Relaxed structures: InGa3Se4

In InGa3Se4, one Se atom in 24 (site 4 of 4) was replaced by S, Te or Bi. All runs used one cell of 48 atoms, in which the atoms and the lattice relaxed.

InGa3Se4 (P63mc), relaxed in r2SCAN+D3(BJ):
{"group": "P6_3mc", "cell": {"a": 3.815, "c": 32.665}, "sites": [["Ga", "2a", 0, 0, 0.42], ["Ga", "2b", "1/3", "2/3", 0.6764], ["Ga", "2b", "1/3", "2/3", 0.7509], ["In", "2a", 0, 0, 0.4999], ["Se", "2a", 0, 0, 0.142], ["Se", "2a", 0, 0, 0.2854], ["Se", "2b", "1/3", "2/3", 0.3853], ["Se", "2b", "1/3", "2/3", 0.5421]]}

InGa3Se4 (P63mc), relaxed in rVV10:
{"group": "P6_3mc", "cell": {"a": 3.907, "c": 32.531}, "sites": [["Ga", "2a", 0, 0, 0.081], ["Ga", "2b", "1/3", "2/3", 0.248], ["Ga", "2b", "1/3", "2/3", 0.3243], ["In", "2a", 0, 0, 0.4993], ["Se", "2a", 0, 0, 0.2127], ["Se", "2a", 0, 0, 0.3597], ["Se", "2b", "1/3", "2/3", 0.4564], ["Se", "2b", "1/3", "2/3", 0.6167]]}

InGa3Se4 (P63mc), relaxed in r2SCAN+D4:
{"group": "P6_3mc", "cell": {"a": 3.818, "c": 32.807}, "sites": [["Ga", "2a", 0, 0, 0.0799], ["Ga", "2b", "1/3", "2/3", 0.2492], ["Ga", "2b", "1/3", "2/3", 0.3234], ["In", "2a", 0, 0, 0.0003], ["Se", "2a", 0, 0, 0.2148], ["Se", "2a", 0, 0, 0.3577], ["Se", "2b", "1/3", "2/3", 0.4583], ["Se", "2b", "1/3", "2/3", 0.6144]]}

InGa3Se4 (P63mc), relaxed in HSE06+D3(BJ):
{"group": "P6_3mc", "cell": {"a": 3.784, "c": 31.815}, "sites": [["Ga", "2a", 0, 0, 0.0809], ["Ga", "2b", "1/3", "2/3", 0.2481], ["Ga", "2b", "1/3", "2/3", 0.3245], ["In", "2a", 0, 0, 0.4993], ["Se", "2a", 0, 0, 0.2126], ["Se", "2a", 0, 0, 0.36], ["Se", "2b", "1/3", "2/3", 0.456], ["Se", "2b", "1/3", "2/3", 0.6166]]}

S substituting for Se (site 4 of 4) in InGa3Se4 (P63mc), 1 in 24, relaxed in r2SCAN+D3(BJ):
{"group": "P31m", "cell": {"a": 6.594, "c": 32.631}, "sites": [["Ga", "1a", 0, 0, 0.676], ["Ga", "1a", 0, 0, 0.7505], ["Ga", "2b", "1/3", "2/3", 0.676], ["Ga", "2b", "1/3", "2/3", 0.7505], ["Ga", "3c", 0, 0.3251, 0.419], ["Ga", "3c", 0, 0.3333, 0.9201], ["Ga", "3c", 0, 0.6665, 0.2516], ["Ga", "3c", 0, 0.6666, 0.1771], ["In", "3c", 0, 0.3305, 0.499], ["In", "3c", 0, 0.3333, 0.0001], ["S", "1a", 0, 0, 0.3881], ["Se", "1a", 0, 0, 0.5423], ["Se", "2b", "1/3", "2/3", 0.3848], ["Se", "2b", "1/3", "2/3", 0.5409], ["Se", "3c", 0, 0.3329, 0.2863], ["Se", "3c", 0, 0.3333, 0.1425], ["Se", "3c", 0, 0.3333, 0.7852], ["Se", "3c", 0, 0.3335, 0.6414], ["Se", "3c", 0, 0.6667, 0.0424], ["Se", "3c", 0, 0.6667, 0.8853]]}

S substituting for Se (site 4 of 4) in InGa3Se4 (P63mc), 1 in 24, relaxed in rVV10:
{"group": "P31m", "cell": {"a": 6.752, "c": 32.502}, "sites": [["Ga", "1a", 0, 0, 0.6752], ["Ga", "1a", 0, 0, 0.7515], ["Ga", "2b", "1/3", "2/3", 0.6753], ["Ga", "2b", "1/3", "2/3", 0.7516], ["Ga", "3c", 0, 0.3249, 0.4179], ["Ga", "3c", 0, 0.3333, 0.9191], ["Ga", "3c", 0, 0.6664, 0.2527], ["Ga", "3c", 0, 0.6665, 0.1764], ["In", "3c", 0, 0.3304, 0.4998], ["In", "3c", 0, 0.3333, 0.0009], ["S", "1a", 0, 0, 0.3865], ["Se", "1a", 0, 0, 0.5439], ["Se", "2b", "1/3", "2/3", 0.3827], ["Se", "2b", "1/3", "2/3", 0.5424], ["Se", "3c", 0, 0.3328, 0.2883], ["Se", "3c", 0, 0.3332, 0.1409], ["Se", "3c", 0, 0.3333, 0.7871], ["Se", "3c", 0, 0.3335, 0.6397], ["Se", "3c", 0, 0.6667, 0.044], ["Se", "3c", 0, 0.6667, 0.8833]]}

S substituting for Se (site 4 of 4) in InGa3Se4 (P63mc), 1 in 24, relaxed in r2SCAN+D4:
{"group": "P31m", "cell": {"a": 6.6, "c": 32.77}, "sites": [["Ga", "1a", 0, 0, 0.6762], ["Ga", "1a", 0, 0, 0.7504], ["Ga", "2b", "1/3", "2/3", 0.6762], ["Ga", "2b", "1/3", "2/3", 0.7505], ["Ga", "3c", 0, 0.3252, 0.4191], ["Ga", "3c", 0, 0.3333, 0.9202], ["Ga", "3c", 0, 0.6665, 0.2516], ["Ga", "3c", 0, 0.6666, 0.1773], ["In", "3c", 0, 0.3306, 0.4988], ["In", "3c", 0, 0.3333, 0.9999], ["S", "1a", 0, 0, 0.3884], ["Se", "1a", 0, 0, 0.5419], ["Se", "2b", "1/3", "2/3", 0.385], ["Se", "2b", "1/3", "2/3", 0.5405], ["Se", "3c", 0, 0.333, 0.2861], ["Se", "3c", 0, 0.3333, 0.1429], ["Se", "3c", 0, 0.3333, 0.785], ["Se", "3c", 0, 0.3334, 0.6418], ["Se", "3c", 0, 0.6667, 0.042], ["Se", "3c", 0, 0.6667, 0.8855]]}

S substituting for Se (site 4 of 4) in InGa3Se4 (P63mc), 1 in 24, relaxed in HSE06+D3(BJ):
{"group": "P31m", "cell": {"a": 6.542, "c": 31.789}, "sites": [["Ga", "1a", 0, 0, 0.675], ["Ga", "1a", 0, 0, 0.7515], ["Ga", "2b", "1/3", "2/3", 0.6751], ["Ga", "2b", "1/3", "2/3", 0.7515], ["Ga", "3c", 0, 0.3248, 0.4181], ["Ga", "3c", 0, 0.3333, 0.9192], ["Ga", "3c", 0, 0.6663, 0.2526], ["Ga", "3c", 0, 0.6665, 0.1761], ["In", "3c", 0, 0.3303, 0.4999], ["In", "3c", 0, 0.3333, 0.0009], ["S", "1a", 0, 0, 0.3862], ["Se", "1a", 0, 0, 0.5443], ["Se", "2b", "1/3", "2/3", 0.383], ["Se", "2b", "1/3", "2/3", 0.5428], ["Se", "3c", 0, 0.3328, 0.2882], ["Se", "3c", 0, 0.3332, 0.1405], ["Se", "3c", 0, 0.3333, 0.7872], ["Se", "3c", 0, 0.3335, 0.6394], ["Se", "3c", 0, 0.6667, 0.0443], ["Se", "3c", 0, 0.6667, 0.8834]]}

Te substituting for Se (site 4 of 4) in InGa3Se4 (P63mc), 1 in 24, relaxed in r2SCAN+D3(BJ):
{"group": "P31m", "cell": {"a": 6.631, "c": 32.767}, "sites": [["Ga", "1a", 0, 0, 0.6773], ["Ga", "1a", 0, 0, 0.7516], ["Ga", "2b", "1/3", "2/3", 0.6772], ["Ga", "2b", "1/3", "2/3", 0.7515], ["Ga", "3c", 0, 0.3333, 0.9197], ["Ga", "3c", 0, 0.3465, 0.4222], ["Ga", "3c", 0, 0.6669, 0.1748], ["Ga", "3c", 0, 0.6671, 0.249], ["In", "3c", 0, 0.3333, 0.9993], ["In", "3c", 0, 0.3384, 0.5017], ["Se", "1a", 0, 0, 0.5419], ["Se", "2b", "1/3", "2/3", 0.3869], ["Se", "2b", "1/3", "2/3", 0.5444], ["Se", "3c", 0, 0.3331, 0.6431], ["Se", "3c", 0, 0.3334, 0.7858], ["Se", "3c", 0, 0.3335, 0.1406], ["Se", "3c", 0, 0.3342, 0.2833], ["Se", "3c", 0, 0.6667, 0.8853], ["Se", "3c", 0, 0.6667, 0.0412], ["Te", "1a", 0, 0, 0.3825]]}

Te substituting for Se (site 4 of 4) in InGa3Se4 (P63mc), 1 in 24, relaxed in rVV10:
{"group": "P31m", "cell": {"a": 6.791, "c": 32.628}, "sites": [["Ga", "1a", 0, 0, 0.6766], ["Ga", "1a", 0, 0, 0.7527], ["Ga", "2b", "1/3", "2/3", 0.6766], ["Ga", "2b", "1/3", "2/3", 0.7526], ["Ga", "3c", 0, 0.3333, 0.9186], ["Ga", "3c", 0, 0.3459, 0.4212], ["Ga", "3c", 0, 0.667, 0.174], ["Ga", "3c", 0, 0.6672, 0.2501], ["In", "3c", 0, 0.3333, 0.0001], ["In", "3c", 0, 0.338, 0.5026], ["Se", "1a", 0, 0, 0.5436], ["Se", "2b", "1/3", "2/3", 0.3849], ["Se", "2b", "1/3", "2/3", 0.546], ["Se", "3c", 0, 0.3331, 0.6415], ["Se", "3c", 0, 0.3334, 0.7878], ["Se", "3c", 0, 0.3336, 0.1389], ["Se", "3c", 0, 0.3345, 0.2852], ["Se", "3c", 0, 0.6667, 0.8832], ["Se", "3c", 0, 0.6667, 0.0427], ["Te", "1a", 0, 0, 0.3804]]}

Te substituting for Se (site 4 of 4) in InGa3Se4 (P63mc), 1 in 24, relaxed in r2SCAN+D4:
{"group": "P31m", "cell": {"a": 6.637, "c": 32.909}, "sites": [["Ga", "1a", 0, 0, 0.6776], ["Ga", "1a", 0, 0, 0.7515], ["Ga", "2b", "1/3", "2/3", 0.6775], ["Ga", "2b", "1/3", "2/3", 0.7515], ["Ga", "3c", 0, 0.3333, 0.9197], ["Ga", "3c", 0, 0.3464, 0.4224], ["Ga", "3c", 0, 0.6669, 0.1749], ["Ga", "3c", 0, 0.6671, 0.2489], ["In", "3c", 0, 0.3333, 0.9991], ["In", "3c", 0, 0.3383, 0.5016], ["Se", "1a", 0, 0, 0.5416], ["Se", "2b", "1/3", "2/3", 0.3872], ["Se", "2b", "1/3", "2/3", 0.5441], ["Se", "3c", 0, 0.3331, 0.6436], ["Se", "3c", 0, 0.3334, 0.7856], ["Se", "3c", 0, 0.3335, 0.1409], ["Se", "3c", 0, 0.3341, 0.283], ["Se", "3c", 0, 0.6667, 0.8855], ["Se", "3c", 0, 0.6667, 0.0407], ["Te", "1a", 0, 0, 0.3827]]}

Te substituting for Se (site 4 of 4) in InGa3Se4 (P63mc), 1 in 24, relaxed in HSE06+D3(BJ):
{"group": "P31m", "cell": {"a": 6.576, "c": 31.895}, "sites": [["Ga", "1a", 0, 0, 0.6764], ["Ga", "1a", 0, 0, 0.7526], ["Ga", "2b", "1/3", "2/3", 0.6762], ["Ga", "2b", "1/3", "2/3", 0.7525], ["Ga", "3c", 0, 0.3333, 0.9187], ["Ga", "3c", 0, 0.348, 0.4211], ["Ga", "3c", 0, 0.667, 0.174], ["Ga", "3c", 0, 0.6673, 0.2502], ["In", "3c", 0, 0.3333, 0.0002], ["In", "3c", 0, 0.3392, 0.5024], ["Se", "1a", 0, 0, 0.5433], ["Se", "2b", "1/3", "2/3", 0.3844], ["Se", "2b", "1/3", "2/3", 0.5463], ["Se", "3c", 0, 0.333, 0.6411], ["Se", "3c", 0, 0.3335, 0.7878], ["Se", "3c", 0, 0.3336, 0.1388], ["Se", "3c", 0, 0.3345, 0.2856], ["Se", "3c", 0, 0.6667, 0.8834], ["Se", "3c", 0, 0.6667, 0.0431], ["Te", "1a", 0, 0, 0.3808]]}

Bi substituting for Se (site 4 of 4) in InGa3Se4 (P63mc), 1 in 24, relaxed in r2SCAN+D3(BJ):
{"group": "P31m", "cell": {"a": 6.663, "c": 32.309}, "sites": [["Bi", "1a", 0, 0, 0.3774], ["Ga", "1a", 0, 0, 0.6752], ["Ga", "1a", 0, 0, 0.7505], ["Ga", "2b", "1/3", "2/3", 0.6751], ["Ga", "2b", "1/3", "2/3", 0.7505], ["Ga", "3c", 0, 0.3333, 0.9193], ["Ga", "3c", 0, 0.3416, 0.4202], ["Ga", "3c", 0, 0.6669, 0.1766], ["Ga", "3c", 0, 0.6672, 0.252], ["In", "3c", 0, 0.3333, 0.0002], ["In", "3c", 0, 0.3387, 0.501], ["Se", "1a", 0, 0, 0.5414], ["Se", "2b", "1/3", "2/3", 0.3873], ["Se", "2b", "1/3", "2/3", 0.5443], ["Se", "3c", 0, 0.3333, 0.641], ["Se", "3c", 0, 0.3334, 0.785], ["Se", "3c", 0, 0.3335, 0.2863], ["Se", "3c", 0, 0.3336, 0.1422], ["Se", "3c", 0, 0.6667, 0.0422], ["Se", "3c", 0, 0.6667, 0.8848]]}

Bi substituting for Se (site 4 of 4) in InGa3Se4 (P63mc), 1 in 24, relaxed in rVV10:
{"group": "P31m", "cell": {"a": 6.824, "c": 32.294}, "sites": [["Bi", "1a", 0, 0, 0.3748], ["Ga", "1a", 0, 0, 0.6751], ["Ga", "1a", 0, 0, 0.752], ["Ga", "2b", "1/3", "2/3", 0.6751], ["Ga", "2b", "1/3", "2/3", 0.752], ["Ga", "3c", 0, 0.3333, 0.9183], ["Ga", "3c", 0, 0.3385, 0.4198], ["Ga", "3c", 0, 0.6671, 0.252], ["Ga", "3c", 0, 0.6671, 0.175], ["In", "3c", 0, 0.3333, 0.0007], ["In", "3c", 0, 0.3383, 0.5024], ["Se", "1a", 0, 0, 0.5437], ["Se", "2b", "1/3", "2/3", 0.3864], ["Se", "2b", "1/3", "2/3", 0.5463], ["Se", "3c", 0, 0.3333, 0.6401], ["Se", "3c", 0, 0.3334, 0.7873], ["Se", "3c", 0, 0.3335, 0.2871], ["Se", "3c", 0, 0.3338, 0.1398], ["Se", "3c", 0, 0.6666, 0.0434], ["Se", "3c", 0, 0.6667, 0.8829]]}

Bi substituting for Se (site 4 of 4) in InGa3Se4 (P63mc), 1 in 24, relaxed in r2SCAN+D4:
{"group": "P31m", "cell": {"a": 6.669, "c": 32.442}, "sites": [["Bi", "1a", 0, 0, 0.3775], ["Ga", "1a", 0, 0, 0.6752], ["Ga", "1a", 0, 0, 0.7503], ["Ga", "2b", "1/3", "2/3", 0.6752], ["Ga", "2b", "1/3", "2/3", 0.7503], ["Ga", "3c", 0, 0.3333, 0.9195], ["Ga", "3c", 0, 0.3415, 0.4202], ["Ga", "3c", 0, 0.6669, 0.1769], ["Ga", "3c", 0, 0.6672, 0.2521], ["In", "3c", 0, 0.3333, 0], ["In", "3c", 0, 0.3385, 0.5008], ["Se", "1a", 0, 0, 0.5411], ["Se", "2b", "1/3", "2/3", 0.3875], ["Se", "2b", "1/3", "2/3", 0.5438], ["Se", "3c", 0, 0.3333, 0.6412], ["Se", "3c", 0, 0.3334, 0.7846], ["Se", "3c", 0, 0.3334, 0.2862], ["Se", "3c", 0, 0.3336, 0.1428], ["Se", "3c", 0, 0.6667, 0.0419], ["Se", "3c", 0, 0.6667, 0.885]]}
